Relaxed structures from a DFT study of an adlayer of C2H4 on Si-terminated IrSi(011) (axes b < a < c)

They can include metastable forms and reference structures, such as a clean host or a free molecule. Learned potentials proposed many of the starting structures, and made any amorphous part.

A slab (C12H24Ir48Si48), relaxed in rev-vdW-DF2 with the first 48 atoms held:
132
Lattice="13.176 0 0 -5.5698 11.9409 0 0 0 22.5" pbc="T T F"
Si 6.923 2.416 6
Si -0.296 2.818 6
Si 2.237 5.401 6
Si 8.194 5.803 6
Si -2.449 8.386 6
Si 3.507 8.788 6
Si 6.04 11.371 6
Si -1.179 11.774 6
Ir 0.398 0.6 6.788
Ir 4.62 2.107 6.788
Ir 8.888 3.585 6.788
Ir -0.066 5.092 6.788
Ir 4.201 6.571 6.788
Ir 8.423 8.078 6.788
Ir -0.485 9.556 6.788
Ir 3.737 11.063 6.788
Ir 6.696 0.194 7.05
Ir 10.963 1.672 7.05
Ir 2.009 3.179 7.05
Ir 6.277 4.657 7.05
Ir -2.677 6.164 7.05
Ir 1.59 7.643 7.05
Ir 5.812 9.15 7.05
Ir -3.096 10.628 7.05
Si 2.703 0.961 7.837
Si 8.66 1.364 7.837
Si 11.193 3.947 7.837
Si 3.973 4.349 7.837
Si 6.506 6.932 7.837
Si -0.713 7.334 7.837
Si 1.82 9.917 7.837
Si 7.777 10.319 7.837
Si 12.434 0.724 8.916
Si 5.215 1.126 8.916
Si 7.747 3.709 8.916
Si 0.528 4.111 8.916
Si 3.061 6.694 8.916
Si 9.018 7.096 8.916
Si -1.625 9.68 8.916
Si 4.331 10.082 8.916
Ir 10.131 0.415 9.704
Ir 1.222 1.894 9.704
Ir 5.444 3.401 9.704
Ir 9.712 4.879 9.704
Ir 0.758 6.386 9.704
Ir 5.025 7.864 9.704
Ir -3.929 9.371 9.704
Ir 0.339 10.849 9.704
Ir 7.532 1.526 9.946
Ir -1.357 2.989 9.944
Ir 2.84 4.504 9.942
Ir 7.11 5.93 9.884
Ir -1.841 7.496 9.946
Ir 2.446 8.959 9.944
Ir 6.643 10.475 9.942
Ir -2.263 11.901 9.884
Si 3.508 2.245 10.657
Si 9.515 2.658 10.684
Si -1.191 5.264 10.694
Si 4.824 5.626 10.684
Si 7.311 8.216 10.657
Si 0.142 8.629 10.684
Si 2.613 11.235 10.694
Si -4.549 11.597 10.684
Si 5.993 2.303 11.841
Si -3.38 8.273 11.841
Si -0.004 1.875 11.87
Si 8.514 4.908 11.899
Si 1.263 5.29 11.877
Si 3.799 7.846 11.87
Si -0.859 10.878 11.899
Si 5.066 11.261 11.877
Ir 6.766 0.072 12.444
Ir 10.795 1.674 12.412
Ir 2.056 3.035 12.405
Ir 6.131 4.678 12.436
Ir -2.607 6.043 12.444
Ir 1.422 7.644 12.412
Ir 5.859 9.005 12.405
Ir -3.242 10.648 12.436
Ir 4.093 1.122 12.661
Ir 8.149 2.67 12.715
Ir -0.597 4.015 12.713
Ir 3.452 5.632 12.726
Ir 7.896 7.093 12.661
Ir -1.224 8.64 12.715
Ir 3.206 9.986 12.713
Ir 7.256 11.602 12.726
Si 4.279 3.417 13.371
Si 8.082 9.387 13.371
Si 8.923 0.519 13.521
Si 1.832 0.85 13.503
Si 10.308 3.843 13.521
Si -0.45 6.489 13.521
Si 5.635 6.82 13.503
Si 0.935 9.813 13.521
C 12.848 0.383 14.786
H 12.193 1.262 14.831
C 8.178 3.331 14.798
C -0.012 4.325 14.799
C 3.475 6.354 14.786
H 2.82 7.232 14.831
C -1.196 9.301 14.798
C 3.791 10.296 14.799
H 1.052 4.069 14.868
H 7.53 4.214 14.855
H 4.856 10.04 14.868
H -1.843 10.184 14.855
C 1.089 0.72 15.237
C 4.891 6.69 15.237
H 7.697 2.496 15.332
H -0.598 3.569 15.344
C 9.596 3.659 15.263
H 3.003 5.524 15.334
C -0.267 5.761 15.255
H -1.675 8.466 15.332
H 3.205 9.54 15.344
C 0.222 9.63 15.263
H 6.806 11.495 15.334
C 3.536 11.731 15.255
H 10.082 2.807 15.764
H 5.381 5.849 15.753
H -1.227 5.87 15.785
H 0.709 8.778 15.764
H -3.992 11.819 15.753
H 2.575 11.841 15.785
H 9.911 0.213 15.875
H 1.167 1.625 15.858
H 9.662 4.55 15.905
H 0.538 6.183 15.875
H 4.97 7.595 15.858
H 0.288 10.521 15.905

A slab (C14H28Ir48Si48), relaxed in rev-vdW-DF2 with the first 48 atoms held:
138
Lattice="13.176 0 0 -5.5698 11.9409 0 0 0 22.5" pbc="T T F"
Si 6.923 2.416 6
Si -0.296 2.818 6
Si 2.237 5.401 6
Si 8.194 5.803 6
Si -2.449 8.386 6
Si 3.507 8.788 6
Si 6.04 11.371 6
Si -1.179 11.774 6
Ir 0.398 0.6 6.788
Ir 4.62 2.107 6.788
Ir 8.888 3.585 6.788
Ir -0.066 5.092 6.788
Ir 4.201 6.571 6.788
Ir 8.423 8.078 6.788
Ir -0.485 9.556 6.788
Ir 3.737 11.063 6.788
Ir 6.696 0.194 7.05
Ir 10.963 1.672 7.05
Ir 2.009 3.179 7.05
Ir 6.277 4.657 7.05
Ir -2.677 6.164 7.05
Ir 1.59 7.643 7.05
Ir 5.812 9.15 7.05
Ir -3.096 10.628 7.05
Si 2.703 0.961 7.837
Si 8.66 1.364 7.837
Si 11.193 3.947 7.837
Si 3.973 4.349 7.837
Si 6.506 6.932 7.837
Si -0.713 7.334 7.837
Si 1.82 9.917 7.837
Si 7.777 10.319 7.837
Si 12.434 0.724 8.916
Si 5.215 1.126 8.916
Si 7.747 3.709 8.916
Si 0.528 4.111 8.916
Si 3.061 6.694 8.916
Si 9.018 7.096 8.916
Si -1.625 9.68 8.916
Si 4.331 10.082 8.916
Ir 10.131 0.415 9.704
Ir 1.222 1.894 9.704
Ir 5.444 3.401 9.704
Ir 9.712 4.879 9.704
Ir 0.758 6.386 9.704
Ir 5.025 7.864 9.704
Ir -3.929 9.371 9.704
Ir 0.339 10.849 9.704
Ir 7.53 1.523 9.945
Ir -1.357 2.986 9.942
Ir 2.841 4.504 9.943
Ir 7.128 5.961 9.942
Ir -1.848 7.496 9.939
Ir 2.444 8.956 9.941
Ir 6.639 10.479 9.938
Ir -2.261 11.906 9.879
Si 3.506 2.245 10.663
Si 9.517 2.648 10.677
Si -1.181 5.263 10.681
Si 4.824 5.625 10.686
Si 7.309 8.244 10.668
Si 0.136 8.625 10.681
Si 2.611 11.232 10.689
Si -4.547 11.6 10.677
Si 5.988 2.286 11.843
Si -0.001 1.88 11.872
Si 8.502 4.863 11.877
Si 1.263 5.288 11.879
Si 3.8 7.839 11.867
Si -3.43 8.276 11.868
Si -0.868 10.873 11.893
Si 5.058 11.243 11.868
Ir 6.76 0.058 12.439
Ir 10.797 1.66 12.405
Ir 2.057 3.034 12.408
Ir 6.113 4.647 12.434
Ir -2.608 6.02 12.407
Ir 1.415 7.646 12.409
Ir 5.873 8.992 12.396
Ir -3.247 10.651 12.412
Ir 4.084 1.111 12.664
Ir 8.149 2.646 12.71
Ir -0.599 4.013 12.709
Ir 3.45 5.63 12.725
Ir 7.893 6.994 12.696
Ir -1.251 8.633 12.704
Ir 3.202 9.973 12.704
Ir 7.242 11.597 12.702
Si 4.274 3.403 13.377
Si 8.924 0.497 13.515
Si 1.821 0.831 13.498
Si 10.307 3.822 13.505
Si -0.456 6.489 13.503
Si 5.62 6.822 13.503
Si 8.037 9.46 13.489
Si 0.924 9.805 13.514
C 12.841 0.321 14.783
H 12.151 1.172 14.849
C 8.172 3.304 14.793
C -0.026 4.328 14.794
C 3.474 6.339 14.788
H 9.542 7.036 14.848
H 2.83 7.226 14.838
C 8.477 7.294 14.781
C -1.218 9.292 14.789
C 3.794 10.272 14.789
H 1.041 4.081 14.87
H 7.499 4.169 14.85
H 4.858 10.01 14.852
H -1.872 10.171 14.857
C 1.073 0.712 15.229
C 9.586 3.671 15.247
C -0.293 5.766 15.243
C 4.896 6.656 15.245
C 8.226 8.736 15.227
C 3.546 11.708 15.249
H 7.718 2.463 15.339
H -0.607 3.571 15.344
H 2.99 5.514 15.332
H 7.894 6.544 15.338
H -1.686 8.453 15.328
H 3.207 9.517 15.337
C 0.2 9.625 15.251
H 6.843 11.412 15.338
H 5.376 5.796 15.739
H 1.119 1.633 15.83
H 10.088 2.84 15.769
H -1.258 5.869 15.766
H 0.685 8.774 15.758
H 7.269 8.847 15.763
H -4.144 9.162 15.842
H -3.986 11.843 15.775
H 2.589 11.82 15.784
H 9.926 0.187 15.865
H 9.634 4.573 15.876
H 0.503 6.193 15.872
H 4.974 7.542 15.893
H 0.264 10.517 15.892

A slab (C14H28Ir48Si48), relaxed in rev-vdW-DF2 with the first 48 atoms held:
138
Lattice="13.176 0 0 -5.5698 11.9409 0 0 0 22.5" pbc="T T F"
Si 6.923 2.416 6
Si -0.296 2.818 6
Si 2.237 5.401 6
Si 8.194 5.803 6
Si -2.449 8.386 6
Si 3.507 8.788 6
Si 6.04 11.371 6
Si -1.179 11.774 6
Ir 0.398 0.6 6.788
Ir 4.62 2.107 6.788
Ir 8.888 3.585 6.788
Ir -0.066 5.092 6.788
Ir 4.201 6.571 6.788
Ir 8.423 8.078 6.788
Ir -0.485 9.556 6.788
Ir 3.737 11.063 6.788
Ir 6.696 0.194 7.05
Ir 10.963 1.672 7.05
Ir 2.009 3.179 7.05
Ir 6.277 4.657 7.05
Ir -2.677 6.164 7.05
Ir 1.59 7.643 7.05
Ir 5.812 9.15 7.05
Ir -3.096 10.628 7.05
Si 2.703 0.961 7.837
Si 8.66 1.364 7.837
Si 11.193 3.947 7.837
Si 3.973 4.349 7.837
Si 6.506 6.932 7.837
Si -0.713 7.334 7.837
Si 1.82 9.917 7.837
Si 7.777 10.319 7.837
Si 12.434 0.724 8.916
Si 5.215 1.126 8.916
Si 7.747 3.709 8.916
Si 0.528 4.111 8.916
Si 3.061 6.694 8.916
Si 9.018 7.096 8.916
Si -1.625 9.68 8.916
Si 4.331 10.082 8.916
Ir 10.131 0.415 9.704
Ir 1.222 1.894 9.704
Ir 5.444 3.401 9.704
Ir 9.712 4.879 9.704
Ir 0.758 6.386 9.704
Ir 5.025 7.864 9.704
Ir -3.929 9.371 9.704
Ir 0.339 10.849 9.704
Ir 7.512 1.5 9.939
Ir -1.375 2.956 9.891
Ir 2.824 4.479 9.932
Ir 7.111 5.943 9.935
Ir -1.862 7.462 9.938
Ir 2.428 8.933 9.948
Ir 6.629 10.442 9.935
Ir -2.262 11.915 9.933
Si 3.486 2.279 10.689
Si 9.525 2.642 10.676
Si -1.196 5.252 10.693
Si 4.837 5.616 10.693
Si 7.292 8.244 10.695
Si 0.155 8.598 10.69
Si 2.604 11.238 10.683
Si -4.534 11.584 10.697
Si 5.195 11.351 11.845
Si 0.09 2.003 11.876
Si 6.028 2.437 11.869
Si 8.588 4.994 11.868
Si 1.341 5.419 11.863
Si 3.903 7.988 11.873
Si -3.339 8.397 11.863
Si -0.775 10.971 11.861
Ir 10.944 1.729 12.487
Ir 6.708 0.238 12.624
Ir 2.024 3.217 12.604
Ir 6.303 4.696 12.626
Ir -2.654 6.195 12.611
Ir 1.624 7.676 12.633
Ir 5.84 9.178 12.634
Ir -3.058 10.662 12.61
Ir 4.074 1.249 12.661
Ir 8.334 2.738 12.665
Ir -0.608 4.223 12.669
Ir 3.65 5.713 12.662
Ir 7.888 7.216 12.666
Ir -1.031 8.695 12.658
Ir 3.199 10.216 12.668
Ir 7.455 11.686 12.673
Si 9.076 0.527 13.362
Si 1.789 0.904 13.537
Si 4.303 3.498 13.53
Si -0.38 6.478 13.534
Si 5.594 6.87 13.539
Si 8.121 9.472 13.537
Si 0.912 9.857 13.534
Si 10.305 3.859 13.551
C 6.151 0.118 14.749
C 1.507 3.108 14.745
C 9.995 6.086 14.747
C -2.927 10.141 14.745
H 5.079 0.376 14.822
H 0.44 3.377 14.826
C 6.406 4.188 14.766
H 2.438 6.31 14.848
H 8.93 6.371 14.82
C 1.732 7.155 14.765
C 5.343 9.065 14.774
H -2.221 9.294 14.82
H 7.119 3.351 14.859
H 4.284 9.358 14.857
H 6.712 0.89 15.291
C 1.721 1.674 15.263
C 5.016 3.752 15.265
H 2.083 3.871 15.288
C 10.191 4.65 15.264
H 6.829 5.042 15.316
C 0.34 6.727 15.267
H -2.602 6.842 15.297
C 5.532 7.622 15.275
H 2.166 8 15.318
C -4.314 9.716 15.261
H 5.936 9.814 15.316
C 0.811 10.627 15.261
H -2.485 10.986 15.292
H 2.697 1.564 15.763
H -2.02 4.531 15.783
H 4.488 4.579 15.766
H 6.507 7.488 15.772
H -0.181 7.559 15.77
H -4.831 10.549 15.765
H 1.789 10.528 15.759
H 0.93 1.323 15.943
H 5.035 2.883 15.94
H 9.387 4.295 15.926
H 0.355 5.858 15.942
H 8.881 8.848 15.938
H 0.025 10.26 15.939
H 4.737 7.276 15.953

A slab (C14H28Ir48Si48), relaxed in rev-vdW-DF2 with the first 48 atoms held:
138
Lattice="13.176 0 0 -5.5698 11.9409 0 0 0 22.5" pbc="T T F"
Si 6.923 2.416 6
Si -0.296 2.818 6
Si 2.237 5.401 6
Si 8.194 5.803 6
Si -2.449 8.386 6
Si 3.507 8.788 6
Si 6.04 11.371 6
Si -1.179 11.774 6
Ir 0.398 0.6 6.788
Ir 4.62 2.107 6.788
Ir 8.888 3.585 6.788
Ir -0.066 5.092 6.788
Ir 4.201 6.571 6.788
Ir 8.423 8.078 6.788
Ir -0.485 9.556 6.788
Ir 3.737 11.063 6.788
Ir 6.696 0.194 7.05
Ir 10.963 1.672 7.05
Ir 2.009 3.179 7.05
Ir 6.277 4.657 7.05
Ir -2.677 6.164 7.05
Ir 1.59 7.643 7.05
Ir 5.812 9.15 7.05
Ir -3.096 10.628 7.05
Si 2.703 0.961 7.837
Si 8.66 1.364 7.837
Si 11.193 3.947 7.837
Si 3.973 4.349 7.837
Si 6.506 6.932 7.837
Si -0.713 7.334 7.837
Si 1.82 9.917 7.837
Si 7.777 10.319 7.837
Si 12.434 0.724 8.916
Si 5.215 1.126 8.916
Si 7.747 3.709 8.916
Si 0.528 4.111 8.916
Si 3.061 6.694 8.916
Si 9.018 7.096 8.916
Si -1.625 9.68 8.916
Si 4.331 10.082 8.916
Ir 10.131 0.415 9.704
Ir 1.222 1.894 9.704
Ir 5.444 3.401 9.704
Ir 9.712 4.879 9.704
Ir 0.758 6.386 9.704
Ir 5.025 7.864 9.704
Ir -3.929 9.371 9.704
Ir 0.339 10.849 9.704
Ir 3.33 0 9.942
Ir 7.519 1.516 9.946
Ir -1.352 2.988 9.929
Ir 2.841 4.514 9.94
Ir 7.127 5.971 9.944
Ir 2.425 8.922 9.875
Ir 6.645 10.48 9.948
Ir -1.854 7.49 9.95
Si 9.523 2.636 10.644
Si 3.505 2.279 10.679
Si -1.181 5.262 10.676
Si 4.828 5.634 10.695
Si 7.297 8.25 10.689
Si 0.141 8.614 10.677
Si 2.626 11.193 10.678
Si -4.544 11.603 10.677
Si 0.026 1.887 11.874
Si 5.941 2.303 11.886
Si 8.436 4.863 11.852
Si 1.262 5.294 11.86
Si 3.814 7.887 11.893
Si -3.437 8.254 11.877
Si -0.883 10.829 11.871
Si 5.082 11.254 11.88
Ir 6.744 0.042 12.395
Ir 10.823 1.655 12.384
Ir 2.088 3.034 12.414
Ir 6.099 4.653 12.443
Ir -2.637 5.981 12.427
Ir 1.44 7.673 12.414
Ir 5.866 9.023 12.436
Ir -3.263 10.615 12.402
Ir 4.086 1.018 12.701
Ir 8.157 2.584 12.659
Ir -0.574 4.028 12.707
Ir 3.436 5.647 12.713
Ir 7.877 6.999 12.707
Ir -1.252 8.608 12.699
Ir 3.204 10.075 12.683
Ir 7.264 11.605 12.712
Si 10.25 3.779 13.286
Si 8.957 0.412 13.546
Si 1.818 0.835 13.504
Si 4.229 3.498 13.521
Si -0.439 6.487 13.492
Si 5.602 6.823 13.525
Si 8.037 9.459 13.513
Si 0.946 9.799 13.509
C 12.861 0.329 14.792
C 4.64 1.315 14.792
H 1.126 4.133 14.832
C 0.05 4.34 14.775
C 3.458 6.303 14.801
C 8.463 7.294 14.794
C -1.23 9.272 14.782
H -1.922 10.121 14.845
H 5.706 1.071 14.875
H 12.198 1.2 14.851
C 8.21 2.552 14.877
H 9.528 7.041 14.852
H 2.785 7.168 14.868
H 7.146 2.674 15.103
C 1.102 0.68 15.248
C -0.274 5.759 15.232
C 8.208 8.731 15.25
C 0.175 9.669 15.233
H 4.061 0.548 15.33
C 8.766 1.18 15.287
C 4.356 2.746 15.254
H 8.742 3.396 15.345
H -0.498 3.548 15.309
H 3.009 5.455 15.341
H 7.885 6.534 15.342
C 4.869 6.663 15.262
H -1.656 8.422 15.338
H 6.83 11.43 15.335
H 3.375 2.835 15.749
H -1.255 5.824 15.73
H 9.727 1.243 15.82
H 5.367 5.828 15.781
H 7.244 8.843 15.772
H 0.687 8.861 15.779
H 0.211 10.587 15.839
H -3.973 11.782 15.764
H 8.052 0.61 15.904
H 1.159 1.577 15.883
H 5.125 3.168 15.92
H 0.494 6.211 15.879
H 4.919 7.566 15.889
H -4.166 9.15 15.878

A slab (C14H28Ir48Si48), relaxed in rev-vdW-DF2 with the first 48 atoms held:
138
Lattice="13.176 0 0 -5.5698 11.9409 0 0 0 22.5" pbc="T T F"
Si 6.923 2.416 6
Si -0.296 2.818 6
Si 2.237 5.401 6
Si 8.194 5.803 6
Si -2.449 8.386 6
Si 3.507 8.788 6
Si 6.04 11.371 6
Si -1.179 11.774 6
Ir 0.398 0.6 6.788
Ir 4.62 2.107 6.788
Ir 8.888 3.585 6.788
Ir -0.066 5.092 6.788
Ir 4.201 6.571 6.788
Ir 8.423 8.078 6.788
Ir -0.485 9.556 6.788
Ir 3.737 11.063 6.788
Ir 6.696 0.194 7.05
Ir 10.963 1.672 7.05
Ir 2.009 3.179 7.05
Ir 6.277 4.657 7.05
Ir -2.677 6.164 7.05
Ir 1.59 7.643 7.05
Ir 5.812 9.15 7.05
Ir -3.096 10.628 7.05
Si 2.703 0.961 7.837
Si 8.66 1.364 7.837
Si 11.193 3.947 7.837
Si 3.973 4.349 7.837
Si 6.506 6.932 7.837
Si -0.713 7.334 7.837
Si 1.82 9.917 7.837
Si 7.777 10.319 7.837
Si 12.434 0.724 8.916
Si 5.215 1.126 8.916
Si 7.747 3.709 8.916
Si 0.528 4.111 8.916
Si 3.061 6.694 8.916
Si 9.018 7.096 8.916
Si -1.625 9.68 8.916
Si 4.331 10.082 8.916
Ir 10.131 0.415 9.704
Ir 1.222 1.894 9.704
Ir 5.444 3.401 9.704
Ir 9.712 4.879 9.704
Ir 0.758 6.386 9.704
Ir 5.025 7.864 9.704
Ir -3.929 9.371 9.704
Ir 0.339 10.849 9.704
Ir 7.51 1.498 9.935
Ir -1.379 2.954 9.931
Ir 2.822 4.479 9.932
Ir 7.107 5.945 9.934
Ir -1.868 7.469 9.883
Ir 2.422 8.93 9.949
Ir 6.629 10.444 9.937
Ir -2.264 11.914 9.933
Si 3.485 2.28 10.69
Si 9.515 2.647 10.69
Si -1.206 5.274 10.661
Si 4.832 5.619 10.691
Si 7.292 8.245 10.701
Si 0.138 8.595 10.694
Si 2.597 11.232 10.668
Si -4.535 11.582 10.7
Si 5.207 11.368 11.843
Si 0.103 2.003 11.865
Si 6.027 2.436 11.866
Si 8.573 5.013 11.875
Si 1.35 5.425 11.87
Si 3.897 7.992 11.87
Si -3.343 8.387 11.873
Si -0.794 10.955 11.856
Ir -2.603 6.168 12.482
Ir 6.679 0.229 12.617
Ir 10.98 1.725 12.605
Ir 2.033 3.223 12.615
Ir -0.596 4.22 12.618
Ir 6.298 4.694 12.617
Ir 1.617 7.677 12.628
Ir 5.837 9.186 12.626
Ir -3.066 10.653 12.617
Ir 4.071 1.246 12.659
Ir 8.342 2.766 12.68
Ir 3.654 5.72 12.665
Ir 7.893 7.203 12.674
Ir -1.038 8.686 12.672
Ir 3.193 10.225 12.666
Ir 7.467 11.685 12.684
Si 9.003 0.544 13.269
Si 1.797 0.907 13.543
Si 4.308 3.499 13.527
Si 5.6 6.877 13.54
Si 8.123 9.453 13.545
Si 0.9 9.848 13.539
Si 10.29 3.995 13.56
Si -0.434 6.466 13.557
C 6.113 0.112 14.738
H 5.034 0.34 14.809
C 11.207 1.888 14.796
C 1.577 3.126 14.767
H 7.124 3.333 14.834
C 6.419 4.179 14.752
H 2.448 6.305 14.834
C 1.73 7.141 14.756
C 5.341 9.074 14.77
H -2.233 9.305 14.84
C -2.942 10.148 14.757
H 0.525 3.435 14.876
H 4.282 9.365 14.856
H 12.287 1.839 14.96
H 6.654 0.904 15.273
H 10.76 1.022 15.307
C 1.776 1.685 15.273
C 10.617 3.231 15.276
C 5.029 3.754 15.259
H 2.188 3.869 15.299
H 6.862 5.025 15.297
C 0.347 6.693 15.264
C 5.534 7.632 15.273
H 2.155 7.988 15.314
C -4.326 9.716 15.271
H 5.935 9.824 15.312
C 0.811 10.631 15.26
H -2.509 10.999 15.3
H 2.767 1.557 15.739
H 1.801 10.56 15.741
H 9.682 3.103 15.844
H 4.509 4.588 15.759
H -0.176 7.508 15.79
H 6.51 7.5 15.769
H -4.851 10.547 15.771
H 5.046 2.889 15.94
H 11.326 3.81 15.89
H 0.376 5.812 15.924
H 8.874 8.848 15.948
H 1.009 1.345 15.986
H 4.74 7.285 15.951
H 0.046 10.255 15.956

A slab (C16H32Ir48Si48), relaxed in rev-vdW-DF2 with the first 48 atoms held:
144
Lattice="13.176 0 0 -5.5698 11.9409 0 0 0 22.5" pbc="T T F"
Si 6.923 2.416 6
Si -0.296 2.818 6
Si 2.237 5.401 6
Si 8.194 5.803 6
Si -2.449 8.386 6
Si 3.507 8.788 6
Si 6.04 11.371 6
Si -1.179 11.774 6
Ir 0.398 0.6 6.788
Ir 4.62 2.107 6.788
Ir 8.888 3.585 6.788
Ir -0.066 5.092 6.788
Ir 4.201 6.571 6.788
Ir 8.423 8.078 6.788
Ir -0.485 9.556 6.788
Ir 3.737 11.063 6.788
Ir 6.696 0.194 7.05
Ir 10.963 1.672 7.05
Ir 2.009 3.179 7.05
Ir 6.277 4.657 7.05
Ir -2.677 6.164 7.05
Ir 1.59 7.643 7.05
Ir 5.812 9.15 7.05
Ir -3.096 10.628 7.05
Si 2.703 0.961 7.837
Si 8.66 1.364 7.837
Si 11.193 3.947 7.837
Si 3.973 4.349 7.837
Si 6.506 6.932 7.837
Si -0.713 7.334 7.837
Si 1.82 9.917 7.837
Si 7.777 10.319 7.837
Si 12.434 0.724 8.916
Si 5.215 1.126 8.916
Si 7.747 3.709 8.916
Si 0.528 4.111 8.916
Si 3.061 6.694 8.916
Si 9.018 7.096 8.916
Si -1.625 9.68 8.916
Si 4.331 10.082 8.916
Ir 10.131 0.415 9.704
Ir 1.222 1.894 9.704
Ir 5.444 3.401 9.704
Ir 9.712 4.879 9.704
Ir 0.758 6.386 9.704
Ir 5.025 7.864 9.704
Ir -3.929 9.371 9.704
Ir 0.339 10.849 9.704
Ir 3.328 -0.001 9.939
Ir 7.523 1.523 9.939
Ir -1.359 2.984 9.939
Ir 2.837 4.508 9.939
Ir 7.131 5.969 9.939
Ir -1.849 7.493 9.939
Ir 2.444 8.954 9.939
Ir 6.64 10.478 9.939
Si 3.504 2.275 10.677
Si 9.511 2.644 10.677
Si -1.183 5.26 10.677
Si 4.825 5.629 10.677
Si 7.307 8.245 10.677
Si 0.139 8.615 10.677
Si 2.621 11.23 10.677
Si -4.548 11.6 10.677
Si 0 1.871 11.871
Si 5.941 2.284 11.871
Si 8.49 4.857 11.871
Si 1.254 5.269 11.871
Si 3.804 7.842 11.871
Si -3.432 8.254 11.871
Si -0.883 10.827 11.871
Si 5.058 11.24 11.871
Ir 6.758 0.033 12.403
Ir 10.791 1.66 12.403
Ir 2.071 3.018 12.403
Ir 6.104 4.645 12.403
Ir -2.615 6.003 12.403
Ir 1.418 7.63 12.403
Ir 5.874 8.988 12.404
Ir -3.269 10.616 12.403
Ir 4.084 1.014 12.702
Ir 8.124 2.637 12.702
Ir -0.603 3.999 12.701
Ir 3.437 5.622 12.702
Ir 7.887 6.984 12.702
Ir -1.249 8.607 12.702
Ir 3.2 9.969 12.701
Ir 7.24 11.592 12.702
Si 8.918 0.494 13.5
Si 1.807 0.827 13.5
Si 4.231 3.479 13.5
Si 10.296 3.813 13.5
Si -0.455 6.465 13.5
Si 5.61 6.798 13.5
Si 8.034 9.45 13.5
Si 0.923 9.783 13.5
C 12.838 0.309 14.786
C 4.669 1.317 14.786
C 8.152 3.294 14.786
C -0.017 4.302 14.785
C 3.465 6.28 14.786
C 8.472 7.287 14.785
C -1.221 9.265 14.786
C 3.786 10.272 14.785
H 5.736 1.069 14.853
H 12.163 1.173 14.853
H 1.05 4.055 14.852
H 7.476 4.157 14.854
H 9.539 7.04 14.853
H 2.79 7.143 14.853
H 4.853 10.025 14.852
H -1.897 10.127 14.854
C 1.077 0.675 15.239
C 4.403 2.754 15.239
C 9.566 3.662 15.239
C -0.282 5.739 15.239
C 4.88 6.646 15.239
C 8.207 8.724 15.239
C 0.193 9.632 15.239
C 3.521 11.709 15.239
H 4.09 0.558 15.337
H 7.709 2.45 15.337
H -0.595 3.543 15.336
H 3.021 5.436 15.337
H 7.894 6.528 15.337
H -1.664 8.42 15.337
H 3.208 9.513 15.336
H 6.824 11.406 15.336
H 10.066 2.832 15.764
H 3.44 2.855 15.765
H -1.246 5.84 15.764
H 5.379 5.814 15.763
H 0.693 8.802 15.764
H 7.243 8.825 15.765
H -3.994 11.785 15.763
H 2.557 11.811 15.764
H 9.889 0.194 15.866
H 1.126 1.577 15.868
H 5.201 3.179 15.867
H 9.614 4.565 15.867
H 0.516 6.164 15.866
H 4.929 7.548 15.868
H -4.171 9.149 15.867
H 0.241 10.536 15.866
